Relaxed structures: Fm-3m ScSe(100) on Fm-3m Rb2Te(110)

10 cells of ScSe(100) on 3 of Rb2Te(110), with [01-3] along [001]; the film is strained by +4.4% and −1.6% in the plane and −0.1% along its normal. The learned potential PET-MAD placed the film on the substrate, for up to three pairs of terminations. DFT then relaxed up to 6 Å on each side of the interface, with the rest of the substrate held and the rest of the film rigid, and the same atoms of each slab alone.

The interface (36 Rb, 50 Sc, 50 Se and 18 Te atoms), relaxed in r2SCAN+rVV10:
154
Lattice="0 8.4885 0 -18.0068 0 0 0 0 43.2" pbc="T T F"
Rb -12.009 2.265 7.044
Rb -6.007 2.265 7.044
Rb -0.005 2.265 7.044
Rb -12.012 6.221 7.045
Rb -6.009 6.221 7.045
Rb -0.007 6.221 7.045
Te -15.015 4.243 7.174
Te -9.012 4.243 7.174
Te -3.01 4.243 7.174
Te -12.013 8.488 9.941
Te -6.011 8.488 9.941
Te -0.008 8.488 9.941
Rb -15.009 2.107 10.068
Rb -9.007 2.107 10.068
Rb -3.005 2.107 10.068
Rb -15.008 6.378 10.064
Rb -9.005 6.378 10.064
Rb -3.003 6.378 10.064
Rb -12.005 2.122 13.02
Rb -6.002 2.122 13.02
Rb 0 2.122 13.02
Te -15.006 4.244 13.02
Te -9.003 4.244 13.02
Te -3.001 4.244 13.02
Rb -12.005 6.366 13.02
Rb -6.002 6.366 13.02
Rb 0 6.366 13.02
Te -12.005 0 16.021
Te -6.002 0 16.021
Te 0 0 16.021
Rb -15.006 2.122 16.021
Rb -9.003 2.122 16.021
Rb -3.001 2.122 16.021
Rb -15.006 6.366 16.021
Rb -9.003 6.366 16.021
Rb -3.001 6.366 16.021
Rb -0.054 2.379 18.878
Rb -11.932 6.105 18.877
Rb -5.916 2.116 19.014
Te -8.959 4.049 19.021
Te -14.997 4.245 19.006
Te -3.024 4.434 19.018
Rb -6.068 6.368 19.013
Rb -11.97 1.904 19.105
Rb -0.014 6.582 19.104
Rb -14.764 2.015 21.879
Rb -15.215 6.465 21.894
Te -0.105 0.652 21.968
Rb -9.048 1.81 21.991
Rb -3.158 2.392 21.982
Rb -8.809 6.089 21.984
Rb -2.921 6.66 21.991
Te -11.862 7.831 21.965
Te -5.976 8.485 22.001
Se -1.49 4.191 24.921
Se -10.411 4.311 24.924
Sc -5.958 0.003 25.042
Se -15.782 2.543 25.043
Se -6.897 2.596 25.011
Se -4.997 5.908 25.014
Se -14.128 5.955 25.047
Se -3.209 0.816 25.058
Sc -0.412 1.561 25.092
Sc -11.5 6.935 25.1
Se -8.699 7.683 25.056
Se -12.297 0.987 25.158
Se -17.593 7.518 25.157
Sc -14.943 0.009 25.493
Sc -9.598 1.739 25.507
Sc -4.198 3.355 25.474
Sc -13.085 3.498 25.471
Sc -16.828 5 25.473
Sc -7.699 5.147 25.474
Sc -2.281 6.769 25.503
Sc -3.243 0.837 27.8
Sc -15.842 2.551 27.81
Sc -6.843 2.558 27.792
Sc -1.445 4.222 27.754
Sc -10.446 4.283 27.756
Sc -5.058 5.944 27.793
Sc -14.061 5.95 27.812
Sc -8.653 7.664 27.799
Se -5.949 0.008 27.861
Sc -12.225 0.889 27.871
Se -0.542 1.682 27.872
Se -11.355 6.819 27.875
Sc -17.682 7.61 27.87
Se -14.953 0.007 28.035
Se -9.538 1.73 28.041
Se -13.142 3.426 28.024
Se -4.144 3.39 28.02
Se -16.759 5.075 28.025
Se -7.752 5.113 28.02
Se -2.362 6.771 28.039
Sc -14.951 0.009 30.653
Sc -5.948 0.009 30.653
Se -12.25 0.857 30.653
Se -3.247 0.857 30.653
Sc -9.549 1.706 30.653
Sc -0.546 1.706 30.653
Se -15.852 2.555 30.653
Se -6.848 2.555 30.653
Sc -13.151 3.404 30.653
Sc -4.147 3.404 30.653
Se -10.45 4.253 30.653
Se -1.446 4.253 30.653
Sc -16.752 5.102 30.653
Sc -7.749 5.102 30.653
Se -14.051 5.95 30.653
Se -5.048 5.95 30.653
Sc -11.35 6.799 30.653
Sc -2.347 6.799 30.653
Se -17.652 7.648 30.653
Se -8.649 7.648 30.653
Se -14.954 0.001 33.296
Se -5.95 0.001 33.296
Se -9.551 1.698 33.296
Se -0.548 1.698 33.296
Se -13.153 3.396 33.296
Se -4.149 3.396 33.296
Se -16.754 5.094 33.296
Se -7.751 5.094 33.296
Se -11.352 6.791 33.296
Se -2.349 6.791 33.296
Sc -12.252 0.849 33.429
Sc -3.248 0.849 33.429
Sc -15.853 2.546 33.429
Sc -6.85 2.546 33.429
Sc -10.451 4.244 33.429
Sc -1.448 4.244 33.429
Sc -14.052 5.941 33.429
Sc -5.049 5.941 33.429
Sc -17.654 7.639 33.429
Sc -8.65 7.639 33.429
Sc -14.956 0.002 35.856
Sc -5.953 0.002 35.856
Sc -9.554 1.7 35.856
Sc -0.551 1.7 35.856
Sc -13.155 3.398 35.856
Sc -4.152 3.398 35.856
Sc -16.757 5.095 35.856
Sc -7.753 5.095 35.856
Sc -11.355 6.793 35.856
Sc -2.351 6.793 35.856
Se -12.253 0.85 36.2
Se -3.249 0.85 36.2
Se -15.854 2.548 36.2
Se -6.851 2.548 36.2
Se -10.452 4.246 36.2
Se -1.449 4.246 36.2
Se -14.053 5.943 36.2
Se -5.05 5.943 36.2
Se -17.655 7.641 36.2
Se -8.652 7.641 36.2

The strained slab of Fm-3m ScSe(100) alone (50 Sc and 50 Se atoms), relaxed in r2SCAN+rVV10:
100
Lattice="0 8.4885 0 -18.0068 0 0 0 0 25.6" pbc="T T F"
Se -12.242 0.861 7.145
Se -3.238 0.861 7.145
Se -15.842 2.559 7.145
Se -6.84 2.559 7.145
Se -10.441 4.257 7.145
Se -1.438 4.256 7.145
Se -14.043 5.954 7.145
Se -5.039 5.954 7.145
Se -17.644 7.652 7.145
Se -8.641 7.652 7.145
Sc -14.944 0.012 7.578
Sc -5.94 0.012 7.579
Sc -9.541 1.71 7.578
Sc -0.536 1.71 7.579
Sc -13.14 3.408 7.578
Sc -4.139 3.408 7.578
Sc -16.745 5.105 7.578
Sc -7.74 5.106 7.578
Sc -11.343 6.803 7.578
Sc -2.339 6.803 7.578
Sc -12.24 0.861 9.922
Sc -3.239 0.861 9.922
Sc -15.845 2.558 9.922
Sc -6.84 2.558 9.922
Sc -10.441 4.256 9.922
Sc -1.435 4.257 9.922
Sc -14.04 5.955 9.922
Sc -5.038 5.955 9.922
Sc -17.642 7.652 9.922
Sc -8.638 7.653 9.922
Se -14.941 0.013 10.155
Se -5.938 0.013 10.156
Se -9.54 1.71 10.155
Se -0.538 1.71 10.156
Se -13.142 3.408 10.155
Se -4.138 3.408 10.155
Se -16.741 5.106 10.155
Se -7.739 5.106 10.155
Se -11.339 6.803 10.155
Se -2.337 6.803 10.155
Sc -14.94 0.016 12.806
Sc -5.937 0.016 12.806
Se -12.239 0.865 12.806
Se -3.236 0.865 12.806
Sc -9.538 1.714 12.806
Sc -0.535 1.714 12.806
Se -15.841 2.562 12.806
Se -6.837 2.562 12.806
Sc -13.14 3.411 12.806
Sc -4.136 3.411 12.806
Se -10.438 4.26 12.806
Se -1.435 4.26 12.806
Sc -16.741 5.109 12.806
Sc -7.737 5.109 12.806
Se -14.04 5.958 12.806
Se -5.037 5.958 12.806
Sc -11.339 6.807 12.806
Sc -2.336 6.807 12.806
Se -17.641 7.656 12.806
Se -8.638 7.656 12.806
Se -14.942 0.008 15.45
Se -5.939 0.008 15.45
Se -9.54 1.706 15.45
Se -0.537 1.706 15.45
Se -13.142 3.403 15.45
Se -4.138 3.403 15.45
Se -16.743 5.101 15.45
Se -7.74 5.101 15.45
Se -11.341 6.799 15.45
Se -2.338 6.799 15.45
Sc -12.241 0.856 15.582
Sc -3.237 0.856 15.582
Sc -15.842 2.554 15.582
Sc -6.839 2.554 15.582
Sc -10.44 4.251 15.582
Sc -1.437 4.251 15.582
Sc -14.041 5.949 15.582
Sc -5.038 5.949 15.582
Sc -17.643 7.647 15.582
Sc -8.639 7.647 15.582
Sc -14.945 0.01 18.01
Sc -5.942 0.01 18.01
Sc -9.543 1.707 18.01
Sc -0.54 1.707 18.01
Sc -13.144 3.405 18.01
Sc -4.141 3.405 18.01
Sc -16.746 5.103 18.01
Sc -7.742 5.103 18.01
Sc -11.344 6.8 18.01
Sc -2.34 6.8 18.01
Se -12.242 0.858 18.353
Se -3.238 0.858 18.353
Se -15.843 2.555 18.353
Se -6.84 2.555 18.353
Se -10.441 4.253 18.353
Se -1.438 4.253 18.353
Se -14.042 5.951 18.353
Se -5.039 5.951 18.353
Se -17.644 7.648 18.353
Se -8.64 7.648 18.353
